Relaxed point defects in Li8TaNb7O24 (R3)

Each is one defect in a periodic cell, named by the atoms that it adds and removes. Nearby atoms may have rearranged, and its site needn't be the most stable one. Unless it was free, the lattice is the bulk crystal's, which may come from another functional.

Rh in place of one Nb atom (Li16Nb13O48RhTa2, charge +3, atomic moments summing to 0.9 μB), loosely relaxed in r2SCAN:
80
Lattice="-5.1372 -8.8978 0 -10.2743 0 0 0 -5.9319 -9.2493" pbc="T T T"
Li -0.004 -5.929 -9.241
O -9.268 -13.203 -8.57
O -11.934 -12.075 -8.561
O -6.786 -12.061 -8.551
O -9.61 -10.319 -8.565
O -4.425 -10.308 -8.636
O -11.862 -8.765 -8.562
O -6.719 -8.819 -8.637
O -4.28 -7.593 -8.618
O -7.026 -5.895 -8.557
O -14.418 -13.25 -8.491
O -9.403 -7.582 -8.483
O -1.885 -5.871 -8.54
Ta -10.265 -11.861 -7.664
Nb -5.107 -11.776 -7.721
Nb -7.641 -7.483 -7.731
Nb -2.636 -7.417 -7.739
Li -7.76 -13.365 -7.028
Li -12.817 -13.269 -7.011
Li -10.234 -8.94 -6.987
Li -5.117 -8.888 -6.946
O -8.708 -11.717 -6.273
O -11.183 -10.591 -6.278
O -6.028 -10.592 -6.285
O -3.205 -8.815 -6.271
O -6.18 -7.273 -6.272
O -8.768 -6.048 -6.25
O -5.781 -4.394 -6.273
O -13.885 -11.747 -6.228
O -8.364 -8.789 -6.225
O -11.153 -7.219 -6.249
O -3.43 -6.154 -6.232
O -0.676 -4.539 -6.244
Nb -12.848 -10.38 -5.369
Nb -7.7 -10.37 -5.37
Nb -5.133 -5.939 -5.367
Rh -10.292 -5.925 -5.223
Li -10.271 -11.865 -4.694
Li -15.365 -11.805 -4.634
Li -7.647 -7.496 -4.611
Li -2.657 -7.437 -4.644
O -9.27 -10.252 -3.955
O -11.926 -9.046 -3.993
O -9.612 -7.335 -4.03
O -11.814 -5.803 -4.045
O -6.773 -5.794 -4.022
O -9.393 -4.665 -4.02
O -1.861 -2.976 -4.019
O -14.386 -10.215 -3.936
O -6.786 -9.154 -3.924
O -4.521 -7.359 -3.938
O -4.234 -4.662 -3.942
O -7.033 -2.901 -3.947
Nb -10.277 -8.904 -3.076
Nb -7.689 -4.435 -3.057
Ta -5.13 -8.904 -3.003
Nb -2.586 -4.423 -3.035
Li -12.886 -10.376 -2.379
Li -7.684 -10.32 -2.364
Li -5.111 -5.977 -2.362
Li -10.246 -5.931 -2.28
O -8.722 -8.746 -1.652
O -11.185 -7.593 -1.673
O -11.263 -4.325 -1.66
O -6.111 -4.341 -1.693
O -8.623 -3.158 -1.655
O -3.455 -3.114 -1.709
O -5.842 -1.434 -1.689
O -13.854 -8.766 -1.618
O -6.042 -7.611 -1.644
O -8.374 -5.861 -1.638
O -3.222 -5.878 -1.639
O -0.664 -1.424 -1.621
Nb -5.138 -2.955 -0.831
Nb -12.826 -7.419 -0.73
Nb -7.714 -7.403 -0.746
Nb -10.281 -2.976 -0.73
Li -10.262 -8.849 -0.043
Li -12.792 -4.486 -0.024
Li -7.746 -4.496 -0.049

Rh in place of one Nb atom (Li16Nb13O48RhTa2, charge -4), loosely relaxed in r2SCAN:
80
Lattice="-5.1372 -8.8978 0 -10.2743 0 0 0 -5.9319 -9.2493" pbc="T T T"
Li -10.255 -5.97 -9.229
O -7.058 -5.88 -8.66
O -14.441 -13.256 -8.597
O -9.313 -13.219 -8.58
O -11.932 -12.046 -8.563
O -6.822 -12.025 -8.59
O -9.583 -10.367 -8.596
O -4.489 -10.37 -8.635
O -11.851 -8.805 -8.582
O -6.706 -8.776 -8.63
O -9.388 -7.635 -8.626
O -4.241 -7.563 -8.589
O -1.922 -5.902 -8.634
Ta -10.269 -11.856 -7.655
Nb -5.101 -11.92 -7.617
Nb -2.554 -7.481 -7.617
Rh -7.704 -7.417 -7.531
Li -7.679 -13.365 -6.978
Li -5.183 -8.889 -7.023
Li -10.216 -8.814 -7.015
Li -7.683 -4.499 -7.008
O -8.7 -11.763 -6.288
O -13.826 -11.694 -6.328
O -11.141 -10.554 -6.293
O -6.032 -10.542 -6.263
O -8.362 -8.883 -6.293
O -3.287 -8.843 -6.286
O -11.281 -7.237 -6.31
O -6.094 -7.237 -6.328
O -8.628 -6.099 -6.299
O -3.449 -6.082 -6.259
O -5.811 -4.374 -6.266
O -0.716 -4.365 -6.265
Nb -7.697 -10.388 -5.366
Nb -5.126 -5.943 -5.369
Nb -12.791 -10.372 -5.299
Nb -10.229 -5.917 -5.3
Li -5.14 -11.877 -4.667
Li -12.809 -7.394 -4.666
Li -7.727 -7.433 -4.745
Li -5.14 -3.01 -4.625
O -9.276 -10.287 -3.978
O -14.451 -10.241 -3.967
O -11.95 -9.058 -3.98
O -6.799 -9.063 -3.971
O -9.616 -7.386 -4.025
O -4.462 -7.38 -3.985
O -6.72 -5.85 -3.984
O -9.387 -4.608 -3.978
O -7.07 -2.937 -4.015
O -11.865 -5.795 -3.932
O -4.242 -4.639 -3.93
O -1.89 -2.911 -3.945
Nb -10.239 -8.941 -2.994
Ta -5.141 -8.894 -3.034
Nb -7.679 -4.52 -2.992
Nb -2.57 -4.44 -2.961
Li -12.816 -10.398 -2.36
Li -10.288 -5.902 -2.36
Li -5.078 -5.899 -2.344
Li -2.583 -1.517 -2.344
O -13.844 -8.767 -1.71
O -8.681 -8.714 -1.712
O -11.15 -7.564 -1.663
O -6.014 -7.586 -1.677
O -8.411 -5.877 -1.658
O -6.129 -4.295 -1.719
O -8.606 -3.137 -1.676
O -5.824 -1.409 -1.684
O -0.692 -1.399 -1.674
O -3.235 -5.898 -1.615
O -11.244 -4.308 -1.629
O -3.461 -3.15 -1.622
Nb -12.785 -7.51 -0.684
Nb -7.655 -7.409 -0.669
Nb -10.214 -2.891 -0.688
Nb -5.203 -2.953 -0.61
Li -2.59 -4.476 -0.09
Li -7.7 -4.431 -0.017
Li -5.147 -0.035 -0.024
